Relaxed surfaces of Co3NiFe8 (P4/mmm)

Miller indices refer to the conventional cell with roughly a = 4.0 Å, c = 8.6 Å. A slab's termination, or an adsorbate's site, needn't be the most stable one. Unless it was free, the lattice is the bulk crystal's, which may come from another functional.

A (100) slab (9 Co, 24 Fe and 3 Ni atoms, net moment 87 μB), relaxed in r2SCAN with the first 12 atoms held:
36
Lattice="4.0182 0 0 0 8.536 0 0 0 24.1854" pbc="T T F"
Ni 2.009 0 11.088
Fe 0 1.441 11.088
Fe 2.009 2.834 11.088
Fe 0 4.268 11.088
Fe 2.009 5.702 11.088
Fe 0 7.095 11.088
Co 0 0 13.097
Fe 2.009 1.441 13.097
Co 0 2.842 13.097
Fe 2.009 4.268 13.097
Co 0 5.694 13.097
Fe 2.009 7.095 13.097
Fe 2.009 2.846 7.006
Fe 2.009 5.69 7.006
Fe 0 1.39 7.077
Fe 0 4.268 7.099
Fe 0 7.146 7.077
Ni 2.009 0 7.215
Co 0 0 9.098
Fe 2.009 1.453 9.073
Co 0 2.841 9.057
Fe 2.009 4.268 9.071
Co 0 5.695 9.057
Fe 2.009 7.083 9.073
Ni 2.009 0 15.098
Fe 0 1.434 15.12
Fe 2.009 2.835 15.113
Fe 0 4.268 15.115
Fe 2.009 5.701 15.113
Fe 0 7.102 15.12
Co 0 0 17.007
Co 0 2.842 17.036
Co 0 5.694 17.036
Fe 2.009 1.439 17.132
Fe 2.009 4.268 17.118
Fe 2.009 7.097 17.132

A (113) slab (18 Co, 48 Fe and 6 Ni atoms, net moment 173.7 μB), relaxed in r2SCAN:
72
Lattice="5.6825 0 0 2.8413 12.0631 0 0 0 24.2179" pbc="T T F"
Fe 5.683 2.043 7.001
Fe 5.683 10.047 6.992
Fe 1.418 0.005 7.092
Fe 4.264 0.005 7.092
Fe 1.453 4.044 7.07
Fe 4.23 4.044 7.07
Fe 4.244 8.037 7.089
Fe 7.121 8.037 7.089
Co 2.841 2.023 7.178
Ni 2.841 6.028 7.216
Co 5.683 6.023 7.188
Co 2.841 10.066 7.162
Fe 2.841 0.006 9.085
Co 5.683 0.024 9.084
Fe 1.411 2.011 9.065
Fe 4.271 2.011 9.065
Co 2.841 4.024 9.104
Ni 5.683 4.015 9.085
Fe 4.272 6.056 9.106
Fe 7.093 6.056 9.106
Fe 2.841 8.048 9.094
Co 5.683 8.067 9.081
Fe 4.267 10.06 9.077
Fe 7.098 10.06 9.077
Fe 1.422 0.002 11.093
Fe 4.261 0.002 11.093
Ni 2.841 2.027 11.096
Co 5.683 2.023 11.105
Fe 1.419 4.048 11.121
Fe 4.264 4.048 11.121
Co 2.841 6.038 11.112
Fe 5.683 6.037 11.107
Fe 4.262 8.056 11.103
Fe 7.104 8.056 11.103
Fe 2.841 10.081 11.101
Co 5.683 10.071 11.102
Co 2.841 0.019 13.113
Ni 5.683 0.015 13.122
Fe 1.42 2.04 13.125
Fe 4.263 2.04 13.125
Fe 2.841 4.025 13.117
Co 5.683 4.034 13.116
Fe 4.262 6.049 13.115
Fe 7.104 6.049 13.115
Co 2.841 8.067 13.106
Fe 5.683 8.068 13.111
Fe 4.264 10.058 13.097
Fe 7.101 10.058 13.097
Co 2.841 2.018 15.134
Fe 5.683 2.036 15.132
Fe 1.416 4.045 15.141
Fe 4.267 4.045 15.141
Co 5.683 6.038 15.137
Fe 2.841 6.057 15.124
Fe 4.272 8.049 15.112
Fe 7.093 8.049 15.112
Co 2.841 10.081 15.114
Ni 5.683 10.09 15.133
Fe 1.43 0.031 15.153
Fe 4.252 0.031 15.153
Co 5.683 0.019 17.04
Ni 2.841 8.077 17.001
Co 5.683 8.082 17.03
Fe 1.423 2.037 17.125
Fe 4.26 2.037 17.125
Co 2.841 4.039 17.055
Fe 1.439 6.068 17.128
Fe 4.244 6.068 17.128
Fe 4.23 10.061 17.148
Fe 7.135 10.061 17.148
Fe 2.841 -0.001 17.216
Fe 5.683 4.058 17.226

A (001) slab (6 Co, 16 Fe and 2 Ni atoms, net moment 58 μB), relaxed in r2SCAN with the first 12 atoms held:
24
Lattice="4.0182 0 0 0 4.0182 0 0 0 29.7714" pbc="T T F"
Fe 2.009 0 11.338
Fe 0 2.009 11.338
Co 0 0 12.764
Fe 2.009 2.009 12.772
Fe 2.009 0 14.165
Fe 0 2.009 14.165
Co 0 0 15.606
Ni 2.009 2.009 15.606
Fe 2.009 0 17.047
Fe 0 2.009 17.047
Co 0 0 18.448
Fe 2.009 2.009 18.44
Co 0 0 7.184
Ni 2.009 2.009 7.191
Fe 2.009 0 8.474
Fe 0 2.009 8.474
Co 0 0 9.943
Fe 2.009 2.009 9.934
Fe 2.009 0 19.862
Fe 0 2.009 19.862
Co 0 0 21.331
Fe 2.009 2.009 21.326
Fe 2.009 0 22.664
Fe 0 2.009 22.664

A (112) slab (15 Co, 40 Fe and 5 Ni atoms, net moment 145.4 μB), relaxed in r2SCAN with the first 24 atoms held:
60
Lattice="5.6825 0 0 0 10.2545 0 0 0 25.5775" pbc="T T F"
Ni 0 5.531 10.618
Co 2.841 5.531 10.618
Fe 1.421 3.545 11.002
Fe 4.262 3.545 11.002
Co 0 1.591 11.408
Fe 2.841 1.597 11.412
Fe 1.421 9.871 11.8
Fe 4.262 9.871 11.8
Fe 0 7.89 12.188
Co 2.841 7.896 12.192
Fe 1.421 5.943 12.599
Fe 4.262 5.943 12.599
Co 0 3.956 12.983
Ni 2.841 3.956 12.983
Fe 1.421 1.97 13.367
Fe 4.262 1.97 13.367
Fe 0 0.023 13.777
Co 2.841 0.017 13.773
Fe 1.421 8.296 14.165
Fe 4.262 8.296 14.165
Co 0 6.322 14.557
Fe 2.841 6.316 14.553
Fe 1.421 4.368 14.964
Fe 4.262 4.368 14.964
Fe 1.441 2.738 7.157
Fe 4.242 2.738 7.157
Fe 0 0.79 7.412
Co 2.841 0.819 7.564
Fe 1.431 9.065 7.861
Fe 4.251 9.065 7.861
Co 0 7.119 8.36
Ni 2.841 7.129 8.374
Fe 1.433 5.151 8.576
Fe 4.249 5.151 8.576
Fe 0 3.183 9.015
Co 2.841 3.194 9.041
Fe 1.416 1.19 9.447
Fe 4.267 1.19 9.447
Co 0 9.488 9.815
Fe 2.841 9.473 9.826
Fe 1.411 7.519 10.226
Fe 4.272 7.519 10.226
Co 2.841 2.39 15.344
Ni 0 2.414 15.363
Fe 1.409 0.399 15.733
Fe 4.273 0.399 15.733
Co 0 8.673 16.129
Fe 2.841 8.706 16.12
Fe 1.423 6.71 16.535
Fe 4.26 6.71 16.535
Co 2.841 4.707 16.886
Fe 0 4.757 17.032
Fe 1.445 2.751 17.35
Fe 4.238 2.751 17.35
Co 0 0.79 17.601
Ni 2.841 0.772 17.587
Fe 1.402 9.083 18.071
Fe 4.28 9.083 18.071
Co 2.841 7.149 18.369
Fe 0 7 18.472

A (201) slab (18 Co, 48 Fe and 6 Ni atoms, net moment 174.5 μB), relaxed in r2SCAN with the first 26 atoms held:
72
Lattice="4.0182 0 0 0 17.5384 0 0 0 25.8739" pbc="T T F"
Fe 2.009 0.482 10.981
Fe 0 9.251 10.981
Co 0 1.845 11.302
Fe 2.009 10.607 11.301
Fe 2.009 3.234 11.629
Fe 0 12.003 11.629
Co 0 4.622 11.956
Fe 2.009 13.399 11.958
Fe 2.009 5.986 12.277
Fe 0 14.755 12.277
Co 0 7.388 12.607
Ni 2.009 16.158 12.607
Fe 0 0.021 12.937
Fe 2.009 8.791 12.937
Fe 2.009 1.378 13.256
Co 0 10.154 13.258
Fe 0 2.774 13.585
Fe 2.009 11.543 13.585
Fe 2.009 4.169 13.913
Co 0 12.931 13.912
Fe 0 5.526 14.232
Fe 2.009 14.295 14.232
Ni 2.009 6.928 14.563
Co 0 15.697 14.563
Fe 0 8.33 14.893
Fe 2.009 17.1 14.893
Fe 2.009 1.466 7.175
Co 0 2.815 7.516
Fe 2.009 11.581 7.517
Fe 2.009 4.186 7.729
Fe 0 12.998 7.79
Co 0 5.535 8.132
Fe 2.009 14.35 8.056
Fe 2.009 6.908 8.344
Fe 0 15.769 8.382
Co 0 8.289 8.793
Ni 2.009 17.088 8.766
Fe 0 0.902 8.923
Fe 2.009 9.654 9.049
Fe 2.009 2.304 9.347
Co 0 11.046 9.286
Fe 0 3.701 9.684
Fe 2.009 12.454 9.671
Fe 2.009 5.097 9.999
Co 0 13.868 9.999
Fe 0 6.462 10.311
Fe 2.009 15.216 10.311
Ni 2.009 7.839 10.669
Co 0 16.614 10.659
Co 0 0.93 15.216
Fe 2.009 9.696 15.227
Fe 0 11.078 15.533
Fe 2.009 2.304 15.554
Co 0 3.692 15.882
Fe 2.009 12.457 15.861
Fe 2.009 5.05 16.164
Fe 0 13.849 16.2
Co 0 6.478 16.495
Ni 2.009 15.253 16.576
Fe 0 16.636 16.784
Fe 2.009 7.931 16.95
Co 0 9.239 17.144
Fe 2.009 0.451 17.222
Fe 0 1.86 17.468
Fe 2.009 10.591 17.525
Co 0 11.985 17.714
Fe 2.009 3.225 17.881
Fe 0 4.632 18.133
Fe 2.009 13.291 18.063
Ni 2.009 5.994 18.277
Co 0 14.768 18.33
Fe 0 7.343 18.674
